Relaxed structures from a DFT study of C at the asymmetric 61.9° grain boundary (1 -5 5)/(-7 -1 1) (Σ17) in fluorite CoSi2

They can include metastable forms and reference structures, such as a clean host or a free molecule. Learned potentials proposed many of the starting structures, and made any amorphous part.

The guest in the perfect crystal (CCo48Si96), relaxed in r2SCAN:
145
Lattice="13.0204 0 0 -4.3401 12.2757 0 -4.3401 -6.1379 11.276" pbc="T T T"
Co 6.505 0.014 0.002
Co 0.056 0.053 0.046
Si 2.218 0.793 0.005
Si 8.693 0.783 0.017
Si 6.523 2.318 0.015
Si -0.004 2.351 0.034
Co 2.183 3.069 0.001
Co 8.684 3.089 0.017
Si 4.35 3.858 0.012
Si 10.852 3.872 0.023
Si 2.177 5.387 0.018
Si 8.686 5.393 0.03
Co -2.164 6.177 0.02
Co 4.353 6.151 0.015
Si 0.014 6.944 0.036
Si 6.526 6.92 0.027
Si -2.174 8.45 0.049
Si 4.369 8.455 0.025
Co 6.542 9.226 0.021
Co 0.03 9.278 0.046
Si 2.218 9.989 0.031
Si 8.69 9.975 0.047
Si 6.538 11.534 0.038
Si 0.007 11.562 0.007
Si 1.093 -0.755 1.93
Si 7.61 -0.758 1.891
Co 3.262 0.013 1.87
Co 9.777 0.013 1.898
Si -1.079 0.795 1.913
Si 5.437 0.779 1.892
Si 3.259 2.317 1.893
Si 9.775 2.315 1.888
Co -1.089 3.1 1.905
Co 5.429 3.078 1.877
Si 1.087 3.855 1.889
Si 7.599 3.854 1.891
Si -1.085 5.397 1.906
Si 5.435 5.383 1.892
Co 1.09 6.153 1.897
Co 7.606 6.156 1.919
Si -3.247 6.917 1.914
Si 3.262 6.921 1.885
Si 1.107 8.454 1.914
Si 7.601 8.453 1.916
Co -3.245 9.223 1.906
Co 3.284 9.216 1.904
Si -1.076 9.988 1.928
Si 5.449 9.986 1.904
Si 6.516 2.29 3.74
Si 4.327 3.842 3.739
Si 4.345 -0.76 3.769
Si 10.851 -0.751 3.788
Co 0 0.017 3.791
Co 6.522 -0.003 3.764
Si 2.175 0.775 3.767
Si 8.69 0.775 3.775
Si -0.006 2.319 3.779
Co 2.162 3.079 3.764
Co 8.686 3.074 3.759
Si -2.172 3.856 3.786
Si 2.171 5.382 3.776
Si 8.681 5.381 3.793
Co 4.339 6.148 3.759
Co -2.167 6.156 3.797
Si 0.013 6.913 3.785
Si 6.517 6.913 3.792
Si 4.355 8.448 3.789
Si -2.152 8.459 3.78
Co 0.015 9.212 3.791
Co 6.524 9.218 3.797
Si -4.329 9.999 3.779
Si 2.188 9.974 3.778
Co 3.256 0.001 5.649
Si 5.425 0.744 5.634
Si 3.231 2.293 5.636
Co 5.403 3.038 5.598
Si 7.569 3.801 5.593
Si 5.396 5.334 5.595
Si -3.238 6.944 5.643
Si -5.397 8.471 5.645
Co 1.094 -3.056 5.661
Co 7.617 -3.064 5.668
Si 3.268 -2.292 5.657
Si 9.783 -2.266 5.674
Si 1.089 -0.753 5.66
Si 7.603 -0.76 5.652
Co -3.253 0.033 5.672
Si -1.079 0.789 5.662
Si -3.261 2.326 5.661
Co -1.09 3.092 5.665
Si 1.088 3.848 5.65
Si -1.06 5.4 5.676
Co -5.454 6.1 5.717
Co 1.113 6.151 5.67
Si 3.277 6.911 5.659
Si 1.101 8.452 5.664
Si -4.11 5.347 7.346
Si -6.613 7.116 7.345
Si 2.194 -3.799 7.535
Co 4.357 -3.05 7.538
Si 0.025 -2.264 7.532
Si 6.517 -2.283 7.535
Si 4.342 -0.751 7.534
Si -2.162 -0.737 7.548
Co 0.011 0.024 7.537
Co 6.516 0.002 7.529
Si -4.342 0.799 7.537
Si 2.185 0.776 7.531
Si 0.013 2.315 7.537
Si 6.483 2.267 7.475
Co -4.401 3.135 7.533
Co 2.17 3.075 7.528
Si -2.132 3.833 7.547
Si 4.317 3.801 7.472
Si 2.195 5.379 7.539
Co 4.417 6.103 7.532
Si 0.026 6.926 7.545
Si 8.661 -3.802 7.551
Co -2.138 -3.04 7.585
Co -2.155 6.179 7.585
Co -6.092 5.2 8.245
Si -1.06 -3.838 9.439
Si 5.425 -3.81 9.422
Co 1.083 -3.069 9.41
Co 7.602 -3.043 9.422
Si 3.262 -2.278 9.414
Si -3.259 -2.249 9.429
Si 1.102 -0.751 9.416
Si 7.599 -0.736 9.42
Co -3.253 0.046 9.421
Co 3.275 0.03 9.42
Si -1.063 0.779 9.419
Si 5.438 0.798 9.408
Si -3.213 2.317 9.417
Si 3.277 2.324 9.411
Co -1.066 3.087 9.419
Co 5.47 3.135 9.353
Si 1.113 3.852 9.418
Si -1.037 5.385 9.432
Co 1.126 6.157 9.421
Si -3.267 6.931 9.437
Si 3.254 6.952 9.414
Si -5.359 3.581 9.51
Si 5.16 5.349 9.51
C -5.244 6.392 9.701

The guest in the perfect crystal (CCo48Si96), relaxed in r2SCAN:
145
Lattice="13.0204 0 0 -4.3401 12.2757 0 -4.3401 -6.1379 11.276" pbc="T T T"
Si 0.006 2.299 0.011
Co 2.197 3.051 0.008
Si 10.851 3.824 0.003
Si 2.177 5.363 0.01
Si 8.672 5.37 0.008
Co 10.84 6.114 0.004
Co 4.337 6.156 0.006
Si -0.002 6.849 0.016
Si 6.51 6.915 0.006
Si -2.203 8.405 0.023
Si 4.326 8.452 0.006
Co 6.493 9.215 0.005
Si 2.158 9.916 0.025
Si 8.668 9.971 0.01
Si 6.5 11.515 0.008
Co -4.341 12.267 0.008
Si 2.139 0.769 0.064
Co -0.032 9.12 0.064
Si -0.169 11.269 0.305
Si 1.04 -0.786 1.913
Si 7.568 -0.76 1.866
Co 9.74 0.002 1.876
Si -1.103 0.763 1.88
Si 5.389 0.772 1.944
Si 3.244 2.279 1.909
Si 9.756 2.302 1.884
Co -1.087 3.058 1.881
Co 5.41 3.055 1.867
Si 1.091 3.815 1.884
Si 7.588 3.835 1.881
Si -1.082 5.355 1.88
Si 5.416 5.364 1.883
Co 1.094 6.105 1.895
Co 7.581 6.129 1.883
Si -3.27 6.889 1.876
Si 3.258 6.902 1.891
Si 1.087 8.398 1.924
Si 7.564 8.43 1.886
Co -3.295 9.184 1.891
Co 3.243 9.208 1.896
Si 5.411 9.982 1.881
Co 3.2 -0.035 1.977
Si -1.155 9.88 1.997
Co -2.17 6.13 3.74
Si 4.339 -0.779 3.812
Si 10.825 -0.762 3.763
Co -0.032 0.008 3.773
Co 6.505 -0.005 3.769
Si 2.138 0.778 3.813
Si 8.672 0.773 3.76
Si -0.002 2.304 3.762
Si 6.503 2.305 3.765
Co 2.17 3.068 3.777
Co 8.672 3.071 3.761
Si -2.176 3.834 3.754
Si 4.345 3.833 3.764
Si 2.186 5.361 3.768
Si 8.676 5.371 3.76
Co 4.35 6.133 3.766
Si 0.009 6.889 3.765
Si 6.512 6.91 3.761
Si -2.18 8.419 3.774
Si 4.336 8.435 3.77
Co 0.009 9.188 3.796
Co 6.494 9.212 3.76
Si -4.367 9.986 3.756
Si 2.172 9.972 3.776
Co 1.079 -3.038 5.614
Si 3.269 -2.269 5.636
Si 9.772 -2.285 5.641
Si 7.596 -0.76 5.65
Si 1.08 -0.739 5.645
Co -3.262 0.017 5.644
Si -1.098 0.789 5.642
Si -3.257 2.317 5.646
Co -1.082 3.082 5.633
Co 5.437 3.079 5.649
Si 1.091 3.846 5.649
Si 7.605 3.845 5.646
Si -1.049 5.373 5.598
Co 1.12 6.142 5.638
Co -5.417 6.155 5.641
Si -3.251 6.929 5.598
Si 3.283 6.912 5.648
Si -5.424 8.454 5.634
Co 7.615 -3.062 5.651
Co 3.258 0.02 5.671
Si 5.433 0.779 5.651
Si 3.264 2.316 5.656
Si 5.437 5.377 5.65
Si 1.116 8.44 5.655
Si 2.243 -3.73 7.413
Co -2.111 6.185 7.433
Si 8.698 -3.832 7.53
Co -2.155 -3.058 7.515
Co 4.384 -3.034 7.52
Si 6.545 -2.279 7.525
Si 0.002 -2.248 7.486
Si -2.169 -0.751 7.52
Si 4.358 -0.739 7.534
Co -0.006 0.045 7.516
Co 6.527 0.021 7.528
Si -4.328 0.786 7.527
Si 2.171 0.795 7.531
Si -0.002 2.335 7.526
Si 6.521 2.316 7.53
Co -4.321 3.095 7.543
Co 2.175 3.092 7.529
Si 4.352 3.849 7.527
Si -2.155 3.871 7.502
Si -4.301 5.378 7.466
Si 2.192 5.388 7.53
Co 4.369 6.148 7.534
Si -6.48 6.91 7.544
Si 0.049 6.936 7.498
Si -3.083 7.157 9.106
Co 1.12 -2.97 9.346
Si -1.051 5.381 9.346
Si -1.07 -3.766 9.385
Si 5.441 -3.821 9.401
Co 7.616 -3.065 9.405
Si -3.238 -2.302 9.404
Si 3.291 -2.255 9.387
Si 7.598 -0.765 9.404
Si 1.09 -0.699 9.395
Co -3.249 -0.006 9.404
Co 3.269 0.036 9.406
Si -1.089 0.787 9.401
Si 5.437 0.78 9.403
Si -3.266 2.294 9.429
Si 3.258 2.326 9.408
Co -1.108 3.099 9.402
Co 5.43 3.084 9.413
Si -5.427 3.781 9.421
Si 1.083 3.851 9.4
Si 5.461 5.385 9.412
Co -5.362 6.146 9.436
Co 1.089 6.159 9.402
Si 3.269 6.911 9.403
C -3.796 6.144 10.343
Si 4.308 -5.373 11.275
Si 2.175 -3.769 11.265
Co 4.338 -3.072 11.274
Si 0.015 -2.282 11.258
Co -2.23 6.141 11.251

The guest in the perfect crystal (CCo48Si96), relaxed in r2SCAN:
145
Lattice="13.0204 0 0 -4.3401 12.2757 0 -4.3401 -6.1379 11.276" pbc="T T T"
Co 0 0.011 0.004
Si 8.605 0.76 -0.001
Si 2.115 0.882 0.007
Si -0.03 2.324 0.004
Si 6.501 2.379 0.002
Co 2.147 3.116 0.004
Co 8.663 3.063 0.003
Si 10.836 3.804 0.001
Si 4.338 3.871 -0.001
Si 2.181 5.392 0.003
Si 8.658 5.37 0.004
Co 10.83 6.084 0.001
Co 4.342 6.166 0.002
Si 0.001 6.738 0
Si 6.523 6.917 0.002
Si -2.202 8.369 0.004
Si 4.356 8.449 0.003
Co 0.008 8.948 0.009
Co 6.516 9.221 0.002
Si 2.203 9.913 0
Si 8.686 9.984 0.001
Si 6.502 11.518 0.003
C 4.338 0.456 0.052
Co 3.319 0.027 1.763
Si 1.113 -0.766 1.864
Si 7.558 -0.759 1.86
Co 9.728 0.004 1.863
Si -1.107 0.764 1.874
Si 5.439 0.902 1.909
Si 9.748 2.305 1.884
Si 3.249 2.377 1.893
Co -1.098 3.058 1.893
Co 5.428 3.138 1.901
Si 1.07 3.826 1.898
Si 7.604 3.865 1.891
Si -1.095 5.355 1.899
Si 5.425 5.419 1.893
Co 1.093 6.101 1.912
Co 7.602 6.159 1.894
Si -3.249 6.899 1.883
Si 3.26 6.904 1.895
Si 1.109 8.381 1.924
Si 7.6 8.454 1.884
Co -3.246 9.209 1.875
Co 3.257 9.216 1.882
Si -1.093 9.908 1.906
Si 5.427 9.98 1.881
Si 4.338 -0.762 3.725
Si 10.853 -0.757 3.742
Co 0.019 0.005 3.729
Co 6.499 0.023 3.74
Si 2.198 0.759 3.703
Si -4.338 9.982 3.748
Si 8.674 0.783 3.752
Si 0.001 2.304 3.765
Si 6.516 2.338 3.781
Co 2.172 3.064 3.772
Co 8.682 3.085 3.765
Si -2.171 3.843 3.768
Si 4.341 3.868 3.783
Si 2.182 5.369 3.791
Si 8.676 5.387 3.783
Co -2.167 6.144 3.769
Co 4.345 6.162 3.786
Si 0.007 6.901 3.777
Si 6.523 6.914 3.784
Si -2.171 8.434 3.77
Si 4.345 8.455 3.766
Co 0.006 9.212 3.761
Co 6.516 9.217 3.759
Si 2.174 9.991 3.759
Co 1.086 -3.052 5.627
Co 7.599 -3.056 5.638
Si 3.261 -2.29 5.631
Si 9.771 -2.294 5.635
Si 1.091 -0.751 5.621
Si 7.594 -0.756 5.624
Co 3.262 0.009 5.603
Co 9.769 0.009 5.619
Si -1.078 0.775 5.614
Si 5.428 0.782 5.628
Si -3.253 2.31 5.641
Si 3.26 2.31 5.646
Co -1.082 3.079 5.641
Si 1.09 3.845 5.646
Si 7.601 3.846 5.647
Si -1.079 5.378 5.648
Si -3.251 6.92 5.643
Si -5.419 8.447 5.64
Si 1.09 8.448 5.643
Co 5.426 3.086 5.652
Si 5.432 5.388 5.663
Co -5.416 6.145 5.687
Co 1.096 6.148 5.66
Si 3.268 6.914 5.67
Si 2.181 -3.801 7.497
Si 8.682 -3.832 7.518
Co -2.165 -3.077 7.513
Co 4.345 -3.051 7.516
Si 0.001 -2.273 7.496
Si 6.512 -2.294 7.51
Si -2.16 -0.77 7.491
Si 4.338 -0.75 7.502
Co 0.004 0.021 7.496
Co 6.513 0.008 7.506
Si -4.334 0.765 7.501
Si 2.181 0.778 7.499
Si 0.005 2.315 7.517
Si 6.508 2.297 7.511
Co -4.335 3.077 7.523
Co 2.176 3.08 7.523
Si 4.344 3.843 7.531
Si -2.165 3.852 7.516
Si 2.179 5.382 7.541
Co -2.168 6.158 7.52
Si 0.001 6.922 7.522
Si -4.335 5.379 7.567
Co 4.369 6.142 7.559
Si -6.471 6.896 7.589
Si -3.216 7.032 9.338
Si -1.084 -3.766 9.397
Si 5.409 -3.833 9.399
Co 7.582 -3.08 9.389
Co 1.091 -3.004 9.378
Si -3.269 -2.314 9.382
Si 3.266 -2.273 9.388
Si 7.585 -0.783 9.38
Si 1.086 -0.721 9.39
Co -3.247 -0.038 9.367
Co 3.263 0.022 9.388
Si -1.082 0.766 9.383
Si 5.433 0.763 9.393
Si -3.234 2.242 9.365
Si 3.262 2.317 9.4
Co -1.085 3.078 9.397
Co 5.439 3.075 9.405
Si -5.432 3.777 9.375
Si 1.087 3.842 9.397
Si -1.118 5.378 9.415
Si 5.465 5.376 9.429
Co 1.051 6.142 9.415
Si 3.237 6.902 9.406
Co -5.332 6.176 9.549
Co 2.012 -6.106 11.268
Si -4.337 4.849 11.269
